Relaxed structures: F-43m CuCl(110) on F-43m InP(110)

4 cells of CuCl(110) on 3 of InP(110), with [1-10] along [1-1-2]; the film is strained by −4.3% and −4.3% in the plane and +5.5% along its normal. The learned potential PET-MAD placed the film on the substrate, for up to three pairs of terminations. DFT then relaxed up to 6 Å on each side of the interface, with the rest of the substrate held and the rest of the film rigid, and the same atoms of each slab alone.

The interface (48 Cl, 48 Cu, 33 In and 33 P atoms), relaxed in r2SCAN+rVV10:
162
Lattice="4.162 5.886 0 -8.3241 5.886 0 0 0 60.48" pbc="T T F"
P -2.083 4.235 7.746
P 2.079 4.235 7.746
P -2.083 10.121 7.746
In -4.165 5.468 8.407
In -0.003 5.468 8.407
In -4.165 11.354 8.407
In -2.078 2.93 9.966
In -6.24 8.816 9.966
In -2.078 8.816 9.966
P 0.002 1.466 10.066
P -4.16 7.352 10.066
P 0.002 7.352 10.066
P -2.08 4.383 12.1
P 2.082 4.383 12.1
P -2.08 10.269 12.1
In -4.16 5.865 12.16
In 0.002 5.865 12.16
In -4.16 11.752 12.16
P 0 1.472 14.206
In -2.081 2.943 14.206
In 2.081 2.943 14.206
P -4.162 7.357 14.206
P 0 7.357 14.206
In -2.081 8.829 14.206
In 0 0 16.287
P -6.243 4.414 16.287
P -2.081 4.415 16.287
P 2.081 4.415 16.287
In -4.162 5.886 16.287
In 0 5.886 16.287
P 0 1.472 18.368
In -2.081 2.943 18.368
In 2.081 2.943 18.368
P -4.162 7.357 18.368
P 0 7.357 18.368
In -2.081 8.829 18.368
In 0 0 20.449
P -6.243 4.414 20.449
P -2.081 4.415 20.449
P 2.081 4.415 20.449
In -4.162 5.886 20.449
In 0 5.886 20.449
P 0 1.472 22.53
In -2.081 2.943 22.53
In 2.081 2.943 22.53
P -4.162 7.357 22.53
P 0 7.357 22.53
In -2.081 8.829 22.53
In -0.011 0.011 24.646
P -6.237 4.434 24.607
P -2.079 4.365 24.628
P 2.059 4.408 24.647
In -4.14 5.859 24.551
In -0.02 5.863 24.587
P -4.161 7.522 26.467
In -2.103 2.914 26.749
In 2.019 2.93 26.745
P 0.011 7.306 26.684
In -1.993 8.838 26.679
P -0.027 1.404 26.815
In -4.125 5.952 28.369
In -0.082 5.688 28.63
P -2.23 4.419 28.739
P -6.075 4.342 28.825
In -4.125 11.512 28.792
P 1.97 4.252 28.997
Cl -3.982 7.748 30.169
Cu -1.768 8.623 30.39
Cl -1.802 1.703 30.541
Cu -3.32 3.511 30.464
Cu 1.458 2.935 30.706
Cu -5.316 5.01 30.919
Cu 2.329 5.233 30.961
Cl -0.711 6.634 30.981
Cl -7.065 6.543 31.066
Cl -3.582 5.214 32.395
Cl 0.23 3.293 32.722
Cu 0.377 5.769 32.751
Cl -2.169 9.043 32.778
Cu -1.524 1.919 33.118
Cl 2.616 5.53 33.175
Cu -3.503 7.27 33.346
Cu -1.166 7.929 34.407
Cu 0.845 2.049 34.479
Cu -3.117 5.068 34.619
Cl -5.016 8.405 34.646
Cl -2.977 2.704 34.709
Cl -6.873 5.763 34.669
Cl -0.836 5.716 34.76
Cu -4.376 10.398 35.453
Cu -1.935 2.083 36.658
Cl 0.283 2.72 36.661
Cu -6.097 5.026 36.658
Cu 0.146 5.026 36.658
Cl -3.879 5.662 36.661
Cl 2.364 5.662 36.661
Cu -4.016 7.969 36.658
Cl -1.798 8.606 36.661
Cu 1.187 2.083 38.646
Cl -2.838 2.72 38.649
Cu -2.975 5.026 38.646
Cu 3.268 5.026 38.646
Cl -7 5.662 38.649
Cl -0.757 5.662 38.649
Cu -0.894 7.969 38.646
Cl -4.919 8.606 38.649
Cu -1.935 2.083 40.634
Cl 0.283 2.72 40.637
Cu -6.097 5.026 40.634
Cu 0.146 5.026 40.634
Cl -3.879 5.662 40.637
Cl 2.364 5.662 40.637
Cu -4.016 7.969 40.634
Cl -1.798 8.606 40.637
Cu 1.187 2.083 42.622
Cl -2.838 2.72 42.624
Cu -2.975 5.026 42.622
Cu 3.268 5.026 42.622
Cl -7 5.662 42.624
Cl -0.757 5.662 42.624
Cu -0.894 7.969 42.622
Cl -4.919 8.606 42.624
Cu -1.935 2.083 44.61
Cl 0.283 2.72 44.612
Cu -6.097 5.026 44.61
Cu 0.146 5.026 44.61
Cl -3.879 5.662 44.612
Cl 2.364 5.662 44.612
Cu -4.016 7.969 44.61
Cl -1.798 8.606 44.612
Cu 1.187 2.083 46.598
Cl -2.838 2.72 46.6
Cu -2.975 5.026 46.598
Cu 3.268 5.026 46.598
Cl -7 5.662 46.6
Cl -0.757 5.662 46.6
Cu -0.894 7.969 46.598
Cl -4.919 8.606 46.6
Cl 0.087 2.858 48.391
Cl -4.075 5.801 48.391
Cl 2.168 5.801 48.391
Cl -1.994 8.744 48.391
Cu -1.958 2.097 49.066
Cu -6.12 5.04 49.066
Cu 0.123 5.04 49.066
Cu -4.039 7.983 49.066
Cl -3.333 3.076 50.483
Cl -7.495 6.019 50.483
Cl -1.252 6.019 50.483
Cl -5.414 8.963 50.483
Cu 0.506 2.568 50.604
Cu -3.656 5.511 50.604
Cu 2.587 5.511 50.604
Cu -1.575 8.454 50.604
Cu -1.784 1.976 51.657
Cu -5.946 4.919 51.657
Cu 0.297 4.919 51.657
Cu -3.865 7.862 51.657
Cl -0.041 2.951 52.746
Cl -4.203 5.894 52.746
Cl 2.04 5.894 52.746
Cl -2.122 8.837 52.746

The strained slab of F-43m CuCl(110) alone (48 Cl and 48 Cu atoms), relaxed in r2SCAN+rVV10:
96
Lattice="4.162 5.886 0 -8.3241 5.886 0 0 0 35.84" pbc="T T F"
Cl -3.147 2.932 6.799
Cl -7.309 5.875 6.8
Cl -1.066 5.875 6.799
Cl -5.228 8.818 6.8
Cu 1.349 1.96 7.897
Cu -2.813 4.903 7.897
Cu 3.43 4.903 7.897
Cu -0.732 7.846 7.897
Cu -2.637 2.573 8.955
Cl -0.208 3.062 9.049
Cu -6.799 5.516 8.955
Cu -0.556 5.516 8.955
Cl -4.37 6.005 9.048
Cl 1.873 6.005 9.049
Cu -4.718 8.459 8.955
Cl -2.289 8.948 9.048
Cu 1.144 2.09 10.515
Cu -3.018 5.033 10.515
Cu 3.225 5.033 10.515
Cu -0.937 7.976 10.515
Cl -3.017 2.829 11.16
Cl -7.179 5.772 11.16
Cl -0.936 5.772 11.16
Cl -5.098 8.715 11.16
Cu -1.915 2.056 12.951
Cl 0.303 2.692 12.953
Cu -6.077 4.999 12.951
Cu 0.166 4.999 12.951
Cl -3.859 5.636 12.953
Cl 2.385 5.636 12.953
Cu -3.996 7.942 12.951
Cl -1.778 8.579 12.953
Cu 1.207 2.056 14.939
Cl -2.818 2.692 14.941
Cu -2.955 4.999 14.939
Cu 3.288 4.999 14.939
Cl -6.98 5.636 14.941
Cl -0.737 5.636 14.941
Cu -0.874 7.942 14.939
Cl -4.899 8.579 14.941
Cu -1.915 2.056 16.927
Cl 0.303 2.692 16.929
Cu -6.077 4.999 16.927
Cu 0.166 4.999 16.927
Cl -3.859 5.636 16.929
Cl 2.385 5.636 16.929
Cu -3.996 7.942 16.927
Cl -1.778 8.579 16.929
Cu 1.207 2.056 18.914
Cl -2.818 2.692 18.917
Cu -2.955 4.999 18.914
Cu 3.288 4.999 18.914
Cl -6.98 5.636 18.917
Cl -0.737 5.636 18.917
Cu -0.874 7.942 18.914
Cl -4.899 8.579 18.917
Cu -1.915 2.056 20.902
Cl 0.303 2.692 20.905
Cu -6.077 4.999 20.902
Cu 0.166 4.999 20.902
Cl -3.859 5.636 20.905
Cl 2.385 5.636 20.905
Cu -3.996 7.942 20.902
Cl -1.778 8.579 20.905
Cu 1.207 2.056 22.89
Cl -2.818 2.692 22.893
Cu -2.955 4.999 22.89
Cu 3.288 4.999 22.89
Cl -6.98 5.636 22.893
Cl -0.737 5.636 22.893
Cu -0.874 7.942 22.89
Cl -4.899 8.579 22.893
Cl 0.107 2.831 24.684
Cl -4.055 5.774 24.684
Cl 2.188 5.774 24.684
Cl -1.974 8.717 24.684
Cu -1.938 2.07 25.358
Cu -6.1 5.013 25.358
Cu 0.143 5.013 25.358
Cu -4.019 7.956 25.358
Cl -3.313 3.05 26.776
Cl -7.475 5.992 26.776
Cl -1.232 5.992 26.776
Cl -5.394 8.935 26.776
Cu 0.526 2.541 26.896
Cu -3.636 5.484 26.896
Cu 2.607 5.484 26.896
Cu -1.555 8.427 26.896
Cu -1.764 1.949 27.949
Cu -5.926 4.892 27.949
Cu 0.317 4.892 27.949
Cu -3.845 7.835 27.949
Cl -0.02 2.924 29.038
Cl -4.182 5.867 29.038
Cl 2.061 5.867 29.038
Cl -2.101 8.81 29.038
